Relaxed surfaces of Fe5Co2 (R-3m)

Miller indices refer to the conventional cell with roughly a = 4.0 Å, c = 17.3 Å. A slab's termination, or an adsorbate's site, needn't be the most stable one. Unless it was free, the lattice is the bulk crystal's, which may come from another functional.

A (10-17) slab (12 Co and 30 Fe atoms, net moment 105.1 μB), relaxed in r2SCAN:
42
Lattice="4.0109 0 0 -2.0055 9.9542 0 0 0 24.2755" pbc="T T F"
Fe 0 1.437 7.037
Fe 2.005 2.817 7.127
Fe 0 4.335 7.1
Fe 0 7.129 7.11
Fe 0 9.911 7.138
Co 2.005 5.712 7.191
Co 2.005 8.545 7.179
Fe 0 0.007 9.095
Co 2.005 1.421 9.102
Fe 0 2.827 9.113
Fe 2.005 4.278 9.091
Fe 0 5.671 9.146
Fe 2.005 7.127 9.104
Co 0 8.528 9.122
Fe 2.005 0 11.111
Co 0 1.409 11.122
Fe 2.005 2.831 11.13
Co 0 4.249 11.131
Fe 0 7.112 11.118
Fe 2.005 5.659 11.16
Fe 2.005 8.499 11.161
Fe 0 2.826 13.115
Co 2.005 4.236 13.144
Fe 0 5.654 13.145
Fe 2.005 9.94 13.114
Fe 2.005 1.373 13.158
Co 2.005 7.076 13.154
Fe 0 8.485 13.165
Fe 2.005 2.814 15.13
Fe 0 1.357 15.172
Fe 0 4.207 15.184
Fe 2.005 5.658 15.162
Co 0 7.064 15.173
Fe 2.005 8.478 15.181
Co 0 9.911 15.154
Co 0 2.773 17.084
Fe 0 5.668 17.149
Fe 0 8.528 17.138
Co 2.005 9.894 17.096
Fe 2.005 1.355 17.165
Fe 2.005 4.15 17.176
Fe 2.005 7.048 17.239

A (11-20) slab (12 Co and 30 Fe atoms, net moment 105.3 μB), relaxed in r2SCAN:
42
Lattice="6.2256 0 0 -2.5841 6.4486 0 0 0 24.1673" pbc="T T F"
Fe 2.343 0.967 7.037
Fe 1.299 5.482 7.037
Fe 0 0 7.102
Fe 0.624 2.759 7.088
Fe 3.018 3.69 7.088
Co 4.601 1.833 7.156
Co -0.959 4.616 7.156
Fe 4.281 0.461 9.062
Co 0.34 1.381 9.078
Fe 2.603 2.289 9.065
Fe -1.292 3.224 9.081
Fe 1.039 4.159 9.065
Co 3.302 5.068 9.078
Fe -0.639 5.987 9.062
Fe 0 0 11.086
Fe 2.328 0.934 11.084
Co 4.599 1.839 11.083
Fe 0.65 2.758 11.084
Fe 2.992 3.69 11.084
Co -0.958 4.609 11.083
Fe 1.313 5.514 11.084
Fe 4.284 0.466 13.083
Co 0.334 1.385 13.084
Fe 2.605 2.29 13.084
Fe -1.292 3.224 13.082
Fe 1.036 4.159 13.084
Co 3.307 5.064 13.084
Fe -0.642 5.983 13.083
Fe 0 0 15.086
Fe 2.331 0.935 15.102
Co 4.594 1.843 15.089
Fe 0.653 2.763 15.105
Fe 2.989 3.686 15.105
Co -0.953 4.605 15.089
Fe 1.311 5.513 15.102
Co 0.333 1.391 17.011
Co 3.309 5.057 17.011
Fe 4.31 0.466 17.079
Fe 2.591 2.257 17.13
Fe -1.292 3.224 17.066
Fe 1.051 4.191 17.13
Fe -0.668 5.983 17.079

A (0001) slab (4 Co and 10 Fe atoms, net moment 35 μB), relaxed in r2SCAN with the first 6 atoms held:
14
Lattice="4.0109 0 0 -2.0055 3.4736 0 0 0 24.8147" pbc="T T F"
Fe 0 2.316 10.322
Fe 2.005 1.158 11.205
Fe 0 0 11.966
Fe 0 2.316 12.849
Co 2.005 1.158 13.65
Fe 0 0 14.475
Fe 0 0 7.182
Co 0 2.316 7.949
Fe 2.005 1.158 8.585
Co 0 0 9.518
Co 0 2.316 15.299
Fe 2.005 1.158 16.186
Fe 0 0 16.901
Fe 0 2.316 17.649

A (10-14) slab (8 Co and 20 Fe atoms, net moment 71 μB), relaxed in r2SCAN:
28
Lattice="4.0109 0 0 0 7.4058 0 0 0 24.5543" pbc="T T F"
Fe 0 4.077 7.22
Fe 2.005 5.722 7.462
Co 0 6.956 7.936
Fe 2.005 0.945 8.207
Co 0 2.227 8.672
Fe 2.005 3.591 8.875
Fe 0 5.005 9.342
Fe 2.005 6.347 9.776
Fe 0 0.336 10.158
Co 2.005 1.7 10.529
Fe 0 3.069 10.93
Co 2.005 4.428 11.291
Fe 0 5.77 11.724
Fe 2.005 7.192 12.062
Fe 0 1.103 12.492
Fe 2.005 2.525 12.83
Co 0 3.866 13.263
Fe 2.005 5.225 13.624
Co 0 6.595 14.025
Fe 2.005 0.553 14.397
Fe 0 1.948 14.778
Fe 2.005 3.289 15.213
Fe 0 4.704 15.679
Co 2.005 6.068 15.882
Fe 0 7.35 16.347
Co 2.005 1.339 16.619
Fe 0 2.573 17.092
Fe 2.005 4.218 17.334

A (10-10) slab (18 Co and 45 Fe atoms, net moment 160.5 μB), relaxed in r2SCAN:
63
Lattice="4.0109 0 0 0 17.3367 0 0 0 23.4028" pbc="T T F"
Fe 0 2.412 7.097
Fe 0 7.283 7.104
Fe 0 9.839 7.139
Fe 0 14.719 7.087
Co 0 4.86 7.248
Co 0 12.298 7.23
Fe 0 17.233 7.171
Fe 2.005 8.311 8.149
Co 2.005 0.843 8.215
Fe 2.005 3.282 8.177
Fe 2.005 5.805 8.187
Co 2.005 10.74 8.207
Fe 2.005 13.207 8.173
Fe 2.005 15.731 8.189
Fe 0 1.634 9.385
Fe 0 4.141 9.406
Co 0 6.603 9.383
Fe 0 9.05 9.37
Fe 0 11.558 9.396
Fe 0 14.068 9.375
Co 0 16.507 9.392
Fe 2.005 0 10.545
Fe 2.005 2.511 10.539
Fe 2.005 7.406 10.535
Fe 2.005 9.932 10.534
Co 2.005 12.386 10.541
Fe 2.005 14.835 10.541
Co 2.005 4.954 10.552
Co 0 0.826 11.696
Fe 0 3.266 11.718
Fe 0 5.779 11.701
Fe 0 8.292 11.685
Co 0 10.732 11.706
Fe 0 13.188 11.69
Fe 0 15.706 11.713
Fe 2.005 1.626 12.869
Fe 2.005 4.151 12.868
Co 2.005 6.604 12.851
Fe 2.005 9.047 12.864
Fe 2.005 11.558 12.858
Fe 2.005 14.059 12.862
Co 2.005 16.509 12.862
Fe 0 -0.001 14.007
Fe 0 2.508 14.033
Co 0 4.954 14.02
Fe 0 7.417 13.997
Fe 0 9.924 14.017
Co 0 12.387 14.011
Fe 0 14.827 14.028
Co 2.005 0.818 15.195
Fe 2.005 5.753 15.215
Fe 2.005 8.275 15.226
Co 2.005 10.715 15.188
Fe 2.005 13.163 15.214
Fe 2.005 15.687 15.23
Fe 2.005 3.246 15.254
Co 0 6.698 16.155
Fe 0 11.662 16.232
Co 0 16.596 16.173
Fe 0 1.719 16.264
Fe 0 4.275 16.299
Fe 0 9.146 16.306
Fe 0 14.175 16.316

A (21-37) slab (18 Co and 45 Fe atoms, net moment 160.6 μB), relaxed in r2SCAN:
63
Lattice="8.4222 0 0 -1.7367 8.2412 0 0 0 23.4501" pbc="T T F"
Fe 6.978 2.007 7.129
Fe -0.069 6.765 7.098
Fe 2.323 0.93 7.174
Co 3.092 3.272 7.238
Fe -0.839 4.439 7.167
Fe 3.811 5.583 7.157
Co 4.498 7.957 7.235
Fe 0 0.005 8.205
Fe 4.589 1.197 8.163
Co 0.7 2.364 8.232
Fe 5.274 3.568 8.197
Fe 1.426 4.714 8.189
Co 5.976 5.899 8.239
Fe 2.104 7.109 8.19
Co 2.16 0.201 9.403
Fe 6.695 1.395 9.414
Fe 2.869 2.554 9.415
Fe 7.445 3.723 9.389
Co 3.569 4.906 9.408
Fe -0.298 6.108 9.414
Fe 4.283 7.25 9.403
Fe 1.898 6.275 10.543
Fe 4.294 0.418 10.572
Fe 0.475 1.566 10.554
Co 5.023 2.759 10.561
Fe 1.145 3.953 10.574
Fe 5.725 5.114 10.563
Co 6.438 7.468 10.563
Fe 6.495 0.588 11.703
Co 2.617 1.776 11.73
Fe 7.167 2.978 11.732
Fe 3.339 4.116 11.718
Co -0.533 5.318 11.72
Fe 4.011 6.506 11.747
Fe 0.173 7.668 11.725
Fe 0.185 0.819 12.907
Fe 4.78 1.98 12.887
Fe 0.939 3.142 12.876
Co 5.483 4.335 12.889
Fe 1.609 5.529 12.896
Fe 6.212 6.676 12.878
Co 2.331 7.868 12.887
Fe 2.381 0.986 14.036
Co 6.937 2.188 14.042
Fe -0.785 4.54 14.035
Fe 3.811 5.7 14.036
Co -0.077 6.893 14.047
Fe 4.486 8.085 14.047
Fe 3.061 3.371 14.061
Co 4.53 1.196 15.211
Co 1.383 4.73 15.218
Fe 2.083 7.089 15.245
Fe 0.657 2.38 15.261
Fe 5.232 3.526 15.253
Fe 5.917 5.897 15.287
Fe 6.665 8.226 15.26
Co 7.413 3.822 16.212
Co 4.271 7.378 16.215
Fe 6.694 1.511 16.294
Fe 2.922 2.655 16.283
Fe 3.528 5.087 16.321
Fe -0.239 6.164 16.276
Fe 2.152 0.329 16.352

A (0 1 -1 14) slab (18 Co and 45 Fe atoms, net moment 160.6 μB), relaxed in r2SCAN:
63
Lattice="4.0109 0 0 0 17.2092 0 0 0 23.5324" pbc="T T F"
Fe 0 0.163 7.128
Fe 0 5.112 7.135
Fe 0 2.679 7.15
Fe 0 7.596 7.204
Fe 0 12.471 7.2
Co 0 9.995 7.251
Co 0 14.906 7.262
Fe 2.005 1.69 8.179
Fe 2.005 4.186 8.236
Co 2.005 6.644 8.238
Fe 2.005 9.102 8.229
Fe 2.005 13.974 8.216
Co 2.005 11.547 8.261
Fe 2.005 16.457 8.252
Fe 0 0.918 9.44
Co 0 3.368 9.411
Fe 0 5.828 9.416
Co 0 8.293 9.446
Fe 0 10.74 9.436
Fe 0 15.652 9.424
Fe 0 13.211 9.488
Co 2.005 0.092 10.591
Fe 2.005 2.551 10.579
Co 2.005 5.008 10.576
Fe 2.005 7.465 10.569
Fe 2.005 9.942 10.646
Fe 2.005 12.377 10.592
Fe 2.005 14.85 10.642
Co 0 1.735 11.746
Fe 0 4.183 11.722
Fe 0 6.659 11.777
Fe 0 9.106 11.755
Fe 0 11.582 11.81
Co 0 14.03 11.787
Fe 0 16.487 11.766
Fe 2.005 0.915 12.891
Fe 2.005 3.389 12.941
Fe 2.005 5.824 12.886
Co 2.005 15.673 12.942
Fe 2.005 8.3 12.964
Co 2.005 10.757 12.957
Fe 2.005 13.214 12.954
Fe 0 2.554 14.044
Fe 0 0.113 14.109
Fe 0 5.026 14.097
Co 0 7.473 14.087
Fe 0 9.937 14.116
Co 0 12.398 14.121
Fe 0 14.847 14.092
Fe 2.005 1.792 15.317
Co 2.005 4.218 15.271
Fe 2.005 6.663 15.304
Co 2.005 9.121 15.295
Fe 2.005 11.579 15.297
Fe 2.005 16.518 15.28
Fe 2.005 14.075 15.354
Co 0 0.859 16.271
Fe 0 3.294 16.332
Co 0 5.77 16.281
Fe 0 8.17 16.329
Fe 0 10.653 16.397
Fe 0 13.086 16.382
Fe 0 15.602 16.404
